Relaxed structures from a DFT study of these cases:
- MoCl5 adsorbed on a full inhibitor layer of hexanethiol (bound by HexSH + OH* → C6H13S* + H2O; 4.5 per nm²) on amorphous Al2O3 with 7.2 OH per nm²
- the reaction [C6H13S]* + MoCl5 → Cl* + [C6H13S]MoCl4 at a full inhibitor layer of hexanethiol (bound by HexSH + OH* → C6H13S* + H2O; 4.5 per nm²) on amorphous Al2O3 with 7.2 OH per nm²
- the reaction MoCl5 → MoCl4* + Cl* at a full inhibitor layer of hexanethiol (bound by HexSH + OH* → C6H13S* + H2O; 4.5 per nm²) on amorphous Al2O3 with 7.2 OH per nm²
- the reaction O-H* + MoCl5 → O-MoCl4* + HCl at a full inhibitor layer of hexanethiol (bound by HexSH + OH* → C6H13S* + H2O; 4.5 per nm²) on amorphous Al2O3 with 7.2 OH per nm²
- MoCl5 adsorbed on a full inhibitor layer of hexanethiol (bound by HexSH + OH* → C6H13S* + H2O; 4.5 per nm²), less one molecule per cell, on amorphous Al2O3 with 7.2 OH per nm²
- the reaction [C6H13S]* + MoCl5 → Cl* + [C6H13S]MoCl4 at a full inhibitor layer of hexanethiol (bound by HexSH + OH* → C6H13S* + H2O; 4.5 per nm²), less one molecule per cell, on amorphous Al2O3 with 7.2 OH per nm²
- the reaction MoCl5 → MoCl4* + Cl* at a full inhibitor layer of hexanethiol (bound by HexSH + OH* → C6H13S* + H2O; 4.5 per nm²), less one molecule per cell, on amorphous Al2O3 with 7.2 OH per nm²
- the reaction O-H* + MoCl5 → O-MoCl4* + HCl at a full inhibitor layer of hexanethiol (bound by HexSH + OH* → C6H13S* + H2O; 4.5 per nm²), less one molecule per cell, on amorphous Al2O3 with 7.2 OH per nm²

They can include metastable forms and reference structures, such as a clean host or a free molecule. Learned potentials proposed many of the starting structures, and made any amorphous part.

A slab (Al36C30Cl5H74MoO56S5, net moment 1.3 μB), relaxed in r2SCAN+rVV10 with the first 52 atoms held:
207
Lattice="10.3634 0 0 -0.0736 10.699 0 0 0 35" pbc="T T F"
H 0.559 4.656 6
H 9.607 0.713 6.199
H 5.632 10.403 6.731
O 0.467 5.129 6.829
O 9.748 10.666 6.761
H 9.216 6.821 7.071
O 5.081 10.394 7.52
H 5.85 3.325 7.611
H 1.074 0.032 7.696
O 8.667 6.339 7.703
O 9.895 2.857 7.856
O 7.309 9.059 7.923
O 7.394 1.112 8.008
O 5.21 2.731 8.013
O 2.407 3.369 8.13
Al 9.449 4.684 8.081
Al 1.776 5.05 8.104
O 2.843 6.349 8.106
Al 8.641 10.293 8.097
O 1.708 0.529 8.281
Al 1.059 2.227 8.485
Al 5.694 1.061 8.626
O 7.882 4.029 8.639
O 9.609 8.793 8.656
Al 8.473 2.212 8.85
Al 5.698 9.097 8.78
Al 8.071 7.672 8.858
O 3.776 9.044 9.201
Al 3.864 3.176 9.336
O 0.419 4.942 9.326
O 9.387 0.712 9.424
Al 3.141 7.388 9.432
O 4.031 1.361 9.509
O 6.329 7.542 9.528
Al 2.936 10.63 9.5
O 5.972 10.427 9.972
Al 6.879 4.149 10.114
O 0.801 2.328 10.245
O 5.134 4.168 10.174
Al 10.305 8.272 10.16
O 1.593 7.613 10.329
O 9.011 7.104 10.36
O 7.605 2.534 10.503
O 2.728 4.054 10.619
Al 0.226 0.58 10.739
O 4.096 6.629 10.674
Al 0.954 4.024 10.781
O 1.936 10.629 10.955
O 7.274 5.504 11.122
Al 5.875 6.843 11.183
O 9.971 9.604 11.252
Al 4.009 4.947 11.604
Al 5.876 10.141 11.645
Al 8.897 5.908 11.69
O 10.037 4.494 11.928
Al 8.06 1.87 12.085
Al 1.974 7.245 12.064
O 6.395 8.494 12.155
O 9.752 1.29 12.256
O 6.824 0.693 12.521
O 2.454 5.636 12.559
O 5.24 5.967 12.634
O 4.421 10.551 12.62
O 4.538 3.58 12.748
O 0.304 7.424 12.694
Al 2.572 10.402 12.684
Al 10.066 9.08 12.897
O 2.798 8.524 12.995
O 7.742 3.193 13.208
O 2.337 1.392 13.385
O 8.584 5.901 13.434
O 0.898 10.154 13.533
Al 0.42 1.142 13.766
Al 3.529 2.604 13.833
Al 6.067 3.479 13.751
Al 9.459 4.307 13.804
Al 7.014 8.539 13.885
O 8.78 8.538 13.949
Al 5.58 0.44 13.986
Al 2.17 5.328 14.291
Al 5.166 6.209 14.35
O 0.243 2.866 14.366
O 5.163 2.05 14.506
Al 9.703 6.917 14.45
H 1.188 3.231 14.622
O 0.451 5.479 14.559
O 6.806 10.151 14.687
O 2.581 3.72 14.76
Al 2.932 8.221 14.759
O 3.436 6.505 14.877
O 6.043 7.558 14.864
O 6.078 4.791 14.952
O 9.527 0.797 15.081
O 8.699 3.993 15.478
S 4.065 9.958 15.658
S 0.904 8.296 15.807
Al 8.062 10.663 15.809
O 8.617 6.599 15.947
Al 9.351 2.427 15.957
Al 7.511 5.172 16.01
H 3.111 1.344 16.262
O 7.75 1.599 16.483
H 8.43 7.388 16.512
H 1.923 10.694 16.519
C 3.024 0.33 16.661
H 1.275 4.321 16.908
H 0.816 6.289 17.117
H 7.193 1.88 17.216
C 1.149 7.3 17.332
H 3.158 6.511 17.48
H 3.085 8.246 17.507
S 8.061 9.219 17.5
H 5.55 0.26 17.74
S 0.263 2.328 17.793
C 1.105 3.944 17.917
C 2.577 7.35 17.873
S 6.655 4.89 18.029
H 0.447 7.732 18.047
H -0.014 9.861 17.991
C 3.441 0.307 18.124
H 4.911 1.876 18.056
H 3.086 3.145 18.137
C 4.85 0.823 18.37
H 0.431 4.631 18.437
H 8.781 5.956 18.539
C 9.399 9.946 18.526
H 3.278 9.99 18.521
H 9.266 0.313 18.637
H 2.913 4.809 18.624
H 2.712 0.918 18.669
C 2.421 3.833 18.669
C 7.893 5.697 19.123
H 4.665 8.163 19.322
H 7.39 0.841 19.363
C 2.659 7.383 19.394
H 7.448 6.635 19.465
H 4.584 6.443 19.599
H 6.631 2.382 19.723
C 5.305 0.697 19.817
H 2.125 6.528 19.83
H 2.14 8.279 19.758
H 9.77 8.256 19.822
H 8.731 3.894 19.939
C 4.106 7.392 19.872
C 9.492 9.314 19.901
C 6.673 1.331 20.033
C 2.292 3.427 20.134
H 5.269 10.335 20.097
H 2.084 2.353 20.22
H 1.076 10.197 20.184
C 8.272 4.821 20.304
H 4.434 3.424 20.417
H 8.51 9.336 20.387
H 4.571 1.165 20.485
H 1.423 3.933 20.576
H 10.149 5.797 20.72
H 7.364 4.525 20.844
C 0.146 10.064 20.755
H 10.205 0.376 20.942
C 3.538 3.791 20.935
H 3.635 4.883 20.946
C 9.222 5.54 21.255
H 6.342 8.21 21.312
C 4.251 7.638 21.368
C 7.17 1.239 21.466
H 8.142 1.724 21.59
H 6.07 6.496 21.644
H 8.78 6.495 21.566
H 3.871 8.638 21.609
H 7.269 0.199 21.791
C 5.692 7.504 21.84
H 0.853 8.359 21.846
H 3.613 6.935 21.919
H 6.468 1.726 22.147
C 0.461 9.36 22.066
H 9.945 3.736 22.188
H 2.372 10.303 22.35
H 3.592 2.188 22.375
C 3.525 3.283 22.369
C 9.563 4.72 22.491
H 9.896 9.208 22.63
H 0.799 1.454 22.68
H 5.624 3.699 22.746
H 2.56 3.524 22.829
H 1.155 5.537 22.843
H 5.794 7.702 22.908
C 1.462 10.117 22.935
H 8.642 4.525 23.056
C 4.648 3.881 23.206
H 4.531 4.965 23.295
C 0.218 5.398 23.399
C 1.002 0.738 23.48
H 10.227 6.405 23.65
H 1.764 9.478 23.772
H 0.071 0.58 24.031
Cl 4.791 10.506 24.069
H 1.723 1.202 24.157
H 4.67 3.463 24.214
H 0.803 3.59 24.448
Cl 7.8 9.49 24.469
C 0.481 4.61 24.675
Cl 7.864 2.001 24.971
H 9.938 4.541 25.281
H 1.256 5.076 25.287
Mo 6.491 0.334 25.524
Cl 5.035 1.808 26.554
Cl 6.592 9.871 27.421

A slab (Al36C30Cl5H74MoO56S5, net moment 1.3 μB), relaxed in r2SCAN+rVV10 with the first 52 atoms held:
207
Lattice="10.3634 0 0 -0.0736 10.699 0 0 0 35" pbc="T T F"
H 0.559 4.656 6
H 9.607 0.713 6.199
H 5.632 10.403 6.731
O 0.467 5.129 6.829
O 9.748 10.666 6.761
H 9.216 6.821 7.071
O 5.081 10.394 7.52
H 5.85 3.325 7.611
H 1.074 0.032 7.696
O 8.667 6.339 7.703
O 9.895 2.857 7.856
O 7.309 9.059 7.923
O 7.394 1.112 8.008
O 5.21 2.731 8.013
O 2.407 3.369 8.13
Al 9.449 4.684 8.081
Al 1.776 5.05 8.104
O 2.843 6.349 8.106
Al 8.641 10.293 8.097
O 1.708 0.529 8.281
Al 1.059 2.227 8.485
Al 5.694 1.061 8.626
O 7.882 4.029 8.639
O 9.609 8.793 8.656
Al 8.473 2.212 8.85
Al 5.698 9.097 8.78
Al 8.071 7.672 8.858
O 3.776 9.044 9.201
Al 3.864 3.176 9.336
O 0.419 4.942 9.326
O 9.387 0.712 9.424
Al 3.141 7.388 9.432
O 4.031 1.361 9.509
O 6.329 7.542 9.528
Al 2.936 10.63 9.5
O 5.972 10.427 9.972
Al 6.879 4.149 10.114
O 0.801 2.328 10.245
O 5.134 4.168 10.174
Al 10.305 8.272 10.16
O 1.593 7.613 10.329
O 9.011 7.104 10.36
O 7.605 2.534 10.503
O 2.728 4.054 10.619
Al 0.226 0.58 10.739
O 4.096 6.629 10.674
Al 0.954 4.024 10.781
O 1.936 10.629 10.955
O 7.274 5.504 11.122
Al 5.875 6.843 11.183
O 9.971 9.604 11.252
Al 4.009 4.947 11.604
Al 5.875 10.141 11.645
Al 8.897 5.909 11.69
O 10.037 4.494 11.928
Al 8.059 1.87 12.084
Al 1.974 7.246 12.064
O 6.396 8.494 12.154
O 9.752 1.29 12.256
O 6.823 0.694 12.52
O 2.454 5.636 12.559
O 5.24 5.967 12.634
O 4.42 10.55 12.621
O 4.538 3.58 12.748
O 0.303 7.424 12.693
Al 2.572 10.402 12.684
Al 10.065 9.08 12.897
O 2.798 8.524 12.997
O 7.742 3.193 13.208
O 2.337 1.391 13.385
O 8.583 5.901 13.434
O 0.898 10.154 13.533
Al 0.42 1.142 13.764
Al 3.529 2.604 13.833
Al 6.067 3.479 13.751
Al 9.458 4.307 13.804
Al 7.013 8.538 13.884
O 8.779 8.538 13.948
Al 5.579 0.44 13.987
Al 2.17 5.328 14.291
Al 5.165 6.208 14.35
O 0.242 2.866 14.364
O 5.162 2.049 14.507
Al 9.702 6.917 14.45
H 1.188 3.231 14.621
O 0.45 5.479 14.559
O 6.805 10.15 14.686
O 2.58 3.719 14.759
Al 2.933 8.221 14.761
O 3.436 6.504 14.878
O 6.041 7.558 14.864
O 6.078 4.79 14.952
O 9.526 0.797 15.078
O 8.699 3.993 15.478
S 4.066 9.955 15.665
S 0.903 8.295 15.807
Al 8.061 10.663 15.806
O 8.616 6.598 15.947
Al 9.351 2.426 15.953
Al 7.511 5.17 16.011
H 3.114 1.34 16.279
O 7.749 1.6 16.48
H 8.427 7.387 16.511
H 1.926 10.689 16.534
C 3.027 0.324 16.676
H 1.291 4.311 16.903
H 0.811 6.283 17.109
H 7.193 1.882 17.213
C 1.142 7.294 17.33
H 3.15 6.505 17.486
H 3.077 8.24 17.52
S 8.058 9.218 17.494
H 5.554 0.261 17.743
S 0.266 2.323 17.786
C 1.108 3.94 17.912
C 2.567 7.342 17.879
S 6.652 4.885 18.028
H 0.435 7.722 18.042
H -0.015 9.844 17.998
C 3.447 0.297 18.138
H 4.909 1.872 18.075
H 3.085 3.137 18.164
C 4.855 0.817 18.381
H 0.428 4.629 18.421
C 9.396 9.933 18.528
H 3.289 9.978 18.531
H 9.27 0.3 18.644
H 2.909 4.803 18.642
H 8.773 5.952 18.552
H 2.717 0.903 18.687
C 2.414 3.829 18.682
C 7.885 5.688 19.131
H 7.397 0.848 19.326
C 2.638 7.367 19.401
H 4.649 8.136 19.351
H 7.436 6.623 19.477
H 4.556 6.414 19.61
H 6.637 2.379 19.723
C 5.326 0.684 19.824
H 2.096 6.514 19.829
H 9.748 8.231 19.812
H 2.123 8.265 19.767
H 8.733 3.886 19.94
C 4.082 7.364 19.889
C 9.472 9.288 19.898
C 6.694 1.324 20.02
C 2.256 3.426 20.144
H 5.298 10.32 20.096
H 2.026 2.356 20.225
H 1.058 10.15 20.226
C 8.261 4.805 20.308
H 8.483 9.306 20.369
H 4.598 1.145 20.504
H 4.392 3.378 20.474
H 1.389 3.948 20.572
H 7.351 4.494 20.837
H 10.119 5.803 20.756
C 0.115 10.025 20.776
H 10.18 0.34 20.96
C 3.492 3.762 20.972
H 3.612 4.851 20.995
C 9.192 5.524 21.278
C 7.232 1.222 21.438
C 4.22 7.592 21.389
H 6.312 8.167 21.374
H 8.204 1.709 21.538
H 6.038 6.442 21.634
H 8.732 6.468 21.598
H 3.845 8.591 21.642
H 7.347 0.179 21.749
H 3.576 6.887 21.929
C 5.657 7.441 21.867
H 0.77 8.303 21.872
C 0.392 9.31 22.09
H 6.552 1.695 22.15
H 9.956 3.727 22.192
H 3.444 2.142 22.382
C 3.426 3.239 22.399
H 2.305 10.227 22.405
C 9.532 4.691 22.506
H 9.812 9.173 22.633
H 0.734 1.387 22.739
H 2.459 3.513 22.837
H 5.53 3.545 22.844
H 1.085 5.574 22.919
H 5.743 7.584 22.945
H 8.608 4.45 23.046
C 1.388 10.045 22.981
C 4.551 3.769 23.276
H 4.482 4.856 23.383
C 0.143 5.385 23.45
C 0.935 0.665 23.533
H 10.108 6.371 23.716
H 1.679 9.394 23.811
Cl 4.82 0.018 23.87
H 0.005 0.513 24.087
H 1.658 1.124 24.211
H 4.527 3.333 24.277
H 0.79 3.583 24.47
C 0.409 4.578 24.713
Cl 7.983 8.842 24.772
Cl 7.546 1.295 24.969
H 9.853 4.442 25.287
H 1.139 5.069 25.359
Mo 6.232 10.09 25.422
Cl 5.021 8.137 25.733
Cl 6.004 10.658 27.557

A slab (Al36C30Cl5H74MoO56S5, net moment 1.2 μB), relaxed in r2SCAN+rVV10 with the first 52 atoms held:
207
Lattice="10.3634 0 0 -0.0736 10.699 0 0 0 35" pbc="T T F"
H 0.559 4.656 6
H 9.607 0.713 6.199
H 5.632 10.403 6.731
O 0.467 5.129 6.829
O 9.748 10.666 6.761
H 9.216 6.821 7.071
O 5.081 10.394 7.52
H 5.85 3.325 7.611
H 1.074 0.032 7.696
O 8.667 6.339 7.703
O 9.895 2.857 7.856
O 7.309 9.059 7.923
O 7.394 1.112 8.008
O 5.21 2.731 8.013
O 2.407 3.369 8.13
Al 9.449 4.684 8.081
Al 1.776 5.05 8.104
O 2.843 6.349 8.106
Al 8.641 10.293 8.097
O 1.708 0.529 8.281
Al 1.059 2.227 8.485
Al 5.694 1.061 8.626
O 7.882 4.029 8.639
O 9.609 8.793 8.656
Al 8.473 2.212 8.85
Al 5.698 9.097 8.78
Al 8.071 7.672 8.858
O 3.776 9.044 9.201
Al 3.864 3.176 9.336
O 0.419 4.942 9.326
O 9.387 0.712 9.424
Al 3.141 7.388 9.432
O 4.031 1.361 9.509
O 6.329 7.542 9.528
Al 2.936 10.63 9.5
O 5.972 10.427 9.972
Al 6.879 4.149 10.114
O 0.801 2.328 10.245
O 5.134 4.168 10.174
Al 10.305 8.272 10.16
O 1.593 7.613 10.329
O 9.011 7.104 10.36
O 7.605 2.534 10.503
O 2.728 4.054 10.619
Al 0.226 0.58 10.739
O 4.096 6.629 10.674
Al 0.954 4.024 10.781
O 1.936 10.629 10.955
O 7.274 5.504 11.122
Al 5.875 6.843 11.183
O 9.971 9.604 11.252
Al 4.009 4.947 11.604
Al 5.875 10.14 11.645
Al 8.896 5.909 11.689
O 10.036 4.495 11.927
Al 8.059 1.869 12.085
Al 1.973 7.245 12.063
O 6.395 8.494 12.155
O 9.752 1.289 12.255
O 6.825 0.692 12.522
O 2.453 5.636 12.559
O 5.24 5.967 12.634
O 4.421 10.551 12.622
O 4.538 3.58 12.749
O 0.303 7.425 12.693
Al 2.572 10.402 12.684
Al 10.065 9.081 12.897
O 2.798 8.524 12.995
O 7.74 3.193 13.208
O 2.338 1.391 13.385
O 8.583 5.903 13.433
O 0.898 10.154 13.533
Al 0.42 1.142 13.764
Al 3.529 2.603 13.833
Al 6.067 3.479 13.752
Al 9.459 4.31 13.802
Al 7.013 8.54 13.886
O 8.779 8.539 13.948
Al 5.582 0.439 13.988
Al 2.17 5.327 14.29
Al 5.166 6.208 14.35
O 0.242 2.868 14.359
Al 9.702 6.919 14.449
O 5.163 2.049 14.508
H 1.186 3.231 14.619
O 0.451 5.481 14.558
O 6.808 10.151 14.693
O 2.58 3.719 14.758
Al 2.932 8.218 14.758
O 3.436 6.503 14.877
O 6.041 7.558 14.864
O 6.078 4.791 14.954
O 9.527 0.799 15.079
O 8.7 3.998 15.476
S 4.066 9.95 15.661
S 0.903 8.295 15.804
Al 8.064 10.666 15.813
Al 9.352 2.431 15.95
O 8.615 6.603 15.947
Al 7.512 5.173 16.013
H 3.108 1.331 16.279
O 7.752 1.606 16.48
H 8.431 7.39 16.515
H 1.924 10.676 16.529
C 3.024 0.314 16.672
H 1.341 4.306 16.912
H 0.777 6.286 17.103
H 7.195 1.893 17.211
C 1.129 7.29 17.324
H 3.117 6.455 17.487
H 3.087 8.193 17.518
S 8.073 9.232 17.516
H 5.552 0.261 17.732
S 0.278 2.325 17.772
C 1.13 3.934 17.915
C 2.553 7.307 17.875
S 6.66 4.887 18.034
H 0.431 7.731 18.037
H 0.001 9.877 17.992
C 3.446 0.28 18.133
H 4.896 1.866 18.061
H 3.097 3.119 18.2
C 4.851 0.812 18.371
H 0.447 4.63 18.412
H 3.298 9.958 18.52
C 9.418 9.962 18.534
H 9.285 0.328 18.646
H 8.771 5.977 18.553
H 2.715 0.879 18.687
C 2.414 3.8 18.716
H 2.915 4.773 18.717
C 7.888 5.7 19.135
H 7.391 0.913 19.301
C 2.611 7.331 19.398
H 4.647 8.041 19.391
H 7.43 6.628 19.487
H 4.497 6.32 19.632
H 6.59 2.42 19.704
C 5.329 0.688 19.812
H 2.037 6.495 19.819
H 2.119 8.243 19.758
H 9.788 8.267 19.822
H 8.757 3.906 19.942
C 4.045 7.281 19.91
C 9.523 9.327 19.908
C 6.678 1.368 19.999
H 5.331 10.326 20.082
H 1.986 2.284 20.205
C 2.208 3.358 20.16
H 1.128 10.17 20.174
C 8.284 4.824 20.312
H 8.548 9.357 20.407
H 4.591 1.129 20.494
H 4.331 3.34 20.573
H 1.319 3.859 20.567
H 10.152 5.815 20.724
C 0.202 10.055 20.754
H 7.384 4.511 20.855
H 10.29 0.377 20.957
C 3.402 3.684 21.048
H 3.496 4.773 21.121
C 9.226 5.56 21.259
C 7.234 1.279 21.41
C 4.155 7.487 21.414
H 8.195 1.792 21.492
H 6.272 7.957 21.479
H 8.775 6.516 21.555
H 7.383 0.237 21.71
H 5.904 6.242 21.695
H 3.825 8.502 21.667
H 0.858 8.322 21.849
H 3.458 6.812 21.927
C 5.566 7.255 21.933
H 6.551 1.736 22.132
C 0.506 9.341 22.061
H 9.938 3.77 22.234
H 3.388 2.008 22.401
C 3.286 3.099 22.449
H 2.472 10.164 22.363
C 9.569 4.766 22.513
H 9.941 9.223 22.635
H 2.275 3.289 22.829
H 1.181 5.549 22.832
C 1.536 10.056 22.925
H 5.63 7.383 23.014
H 1.267 0.378 23.129
H 5.329 3.522 23.057
H 8.652 4.597 23.093
C 4.308 3.678 23.417
C 0.239 5.462 23.39
H 4.165 4.757 23.531
H 10.273 6.488 23.588
H 2.219 8.331 24.047
Cl 5.292 10.247 24.037
C 1.791 9.32 24.233
Cl 9.1 0.818 24.39
H 4.236 3.222 24.405
Cl 7.959 8.466 24.415
H 0.803 3.711 24.545
C 0.48 4.742 24.709
H 0.855 9.174 24.78
H 2.477 9.866 24.882
Mo 7.195 10.524 25.187
H 9.928 4.707 25.304
H 1.247 5.238 25.305
Cl 6.491 1.849 25.987
Cl 7.182 9.705 27.266

A slab (Al36C30H74O56S5), relaxed in r2SCAN+rVV10 with the first 52 atoms held:
201
Lattice="10.3634 0 0 -0.0736 10.699 0 0 0 32.5" pbc="T T F"
H 0.559 4.656 6
H 9.607 0.713 6.199
H 5.632 10.403 6.731
O 0.467 5.129 6.829
O 9.748 10.666 6.761
H 9.216 6.821 7.071
O 5.081 10.394 7.52
H 5.85 3.325 7.611
H 1.074 0.032 7.696
O 8.667 6.339 7.703
O 9.895 2.857 7.856
O 7.309 9.059 7.923
O 7.394 1.112 8.008
O 5.21 2.731 8.013
O 2.407 3.369 8.13
Al 9.449 4.684 8.081
Al 1.776 5.05 8.104
O 2.843 6.349 8.106
Al 8.641 10.293 8.097
O 1.708 0.529 8.281
Al 1.059 2.227 8.485
Al 5.694 1.061 8.626
O 7.882 4.029 8.639
O 9.609 8.793 8.656
Al 8.473 2.212 8.85
Al 5.698 9.097 8.78
Al 8.071 7.672 8.858
O 3.776 9.044 9.201
Al 3.864 3.176 9.336
O 0.419 4.942 9.326
O 9.387 0.712 9.424
Al 3.141 7.388 9.432
O 4.031 1.361 9.509
O 6.329 7.542 9.528
Al 2.936 10.63 9.5
O 5.972 10.427 9.972
Al 6.879 4.149 10.114
O 0.801 2.328 10.245
O 5.134 4.168 10.174
Al 10.305 8.272 10.16
O 1.593 7.613 10.329
O 9.011 7.104 10.36
O 7.605 2.534 10.503
O 2.728 4.054 10.619
Al 0.226 0.58 10.739
O 4.096 6.629 10.674
Al 0.954 4.024 10.781
O 1.936 10.629 10.955
O 7.274 5.504 11.122
Al 5.875 6.843 11.183
O 9.971 9.604 11.252
Al 4.009 4.947 11.604
Al 5.874 10.14 11.644
Al 8.897 5.909 11.69
O 10.037 4.494 11.928
Al 8.059 1.87 12.085
Al 1.974 7.245 12.064
O 6.395 8.494 12.155
O 9.751 1.289 12.258
O 6.823 0.693 12.52
O 2.454 5.636 12.559
O 5.24 5.966 12.634
O 4.419 10.549 12.619
O 4.538 3.578 12.745
O 0.302 7.424 12.693
Al 2.571 10.402 12.683
Al 10.063 9.08 12.897
O 2.797 8.524 12.997
O 7.74 3.192 13.209
O 2.339 1.39 13.386
O 8.582 5.9 13.434
O 0.896 10.153 13.534
Al 6.066 3.48 13.749
Al 0.421 1.143 13.768
Al 3.53 2.603 13.832
Al 9.459 4.305 13.805
Al 7.013 8.538 13.885
Al 5.58 0.44 13.984
O 8.779 8.536 13.95
Al 2.17 5.328 14.291
O 0.246 2.866 14.363
Al 5.165 6.208 14.35
O 5.164 2.049 14.506
Al 9.699 6.916 14.451
H 1.189 3.23 14.62
O 0.451 5.48 14.562
O 6.808 10.153 14.685
O 2.587 3.722 14.758
Al 2.932 8.222 14.76
O 3.435 6.505 14.878
O 6.036 7.561 14.864
O 6.075 4.789 14.953
O 9.527 0.798 15.085
O 8.701 3.988 15.479
S 4.076 9.949 15.666
S 0.901 8.298 15.809
Al 8.057 10.668 15.809
O 8.607 6.593 15.949
Al 9.358 2.427 15.969
Al 7.507 5.158 16.014
H 3.166 1.353 16.276
H 2.008 0.033 16.495
O 7.754 1.601 16.493
H 8.421 7.381 16.516
C 3.042 0.336 16.659
H 1.322 4.305 16.908
H 0.774 6.29 17.113
H 7.179 1.913 17.198
C 1.129 7.293 17.33
H 3.12 6.462 17.471
H 3.084 8.199 17.506
S 8.05 9.219 17.499
H 5.549 0.241 17.792
S 0.279 2.322 17.792
C 1.141 3.931 17.916
C 2.558 7.311 17.869
S 6.661 4.843 18.032
H 0.437 7.739 18.047
H -0.033 9.877 18.011
C 3.426 0.282 18.13
H 3.108 3.1 18.141
H 4.91 1.844 18.172
C 4.835 0.777 18.429
H 0.479 4.63 18.437
H 8.808 5.88 18.52
H 3.243 9.957 18.503
C 9.374 9.954 18.536
H 9.233 0.32 18.646
H 2.965 4.767 18.628
H 2.69 0.888 18.669
C 2.455 3.8 18.669
C 7.918 5.644 19.111
H 4.651 8.104 19.311
H 7.492 6.594 19.445
C 2.644 7.334 19.39
H 7.343 0.792 19.529
H 4.567 6.384 19.58
H 2.107 6.478 19.822
H 2.132 8.232 19.763
H 9.751 8.262 19.825
C 5.242 0.571 19.882
H 8.743 3.843 19.944
C 4.093 7.333 19.86
C 9.454 9.315 19.909
H 6.545 2.277 20.006
C 2.314 3.396 20.133
H 5.211 10.193 20.091
C 6.589 1.201 20.212
H 2.071 2.329 20.216
C 8.295 4.779 20.3
H 1.025 10.204 20.254
H 4.453 3.312 20.422
H 8.462 9.316 20.374
H 4.472 0.985 20.547
H 1.462 3.93 20.576
H 10.177 5.755 20.685
C 0.077 10.071 20.794
C 3.571 3.716 20.935
H 7.387 4.501 20.851
H 3.71 4.803 20.944
H 10.127 0.383 20.964
C 9.259 5.503 21.234
H 6.344 8.128 21.263
C 4.251 7.573 21.356
H 8.82 6.461 21.543
H 6.067 6.423 21.625
H 3.874 8.573 21.602
C 7.022 0.965 21.653
C 5.697 7.436 21.812
H 7.972 1.457 21.876
H 3.618 6.868 21.91
H 0.709 8.356 21.918
H 7.066 10.596 21.859
C 0.338 9.369 22.12
H 10.008 3.713 22.172
H 6.275 1.351 22.352
H 3.554 2.116 22.375
C 3.534 3.213 22.371
C 9.618 4.695 22.473
H 2.279 10.221 22.483
H 0.797 1.465 22.667
H 5.647 3.54 22.748
H 9.749 9.245 22.654
H 2.579 3.496 22.827
H 1.206 5.532 22.801
H 5.812 7.644 22.878
H 8.705 4.493 23.049
C 1.331 10.1 23.021
C 4.681 3.763 23.209
H 4.606 4.85 23.3
C 0.275 5.392 23.366
C 0.914 0.764 23.497
H 10.277 6.399 23.606
H 1.551 9.471 23.89
H 10.31 0.678 24
H 1.619 1.211 24.2
H 4.687 3.343 24.217
H 0.897 3.61 24.435
C 0.556 4.626 24.651
H 10.015 4.543 25.259
H 1.323 5.115 25.256
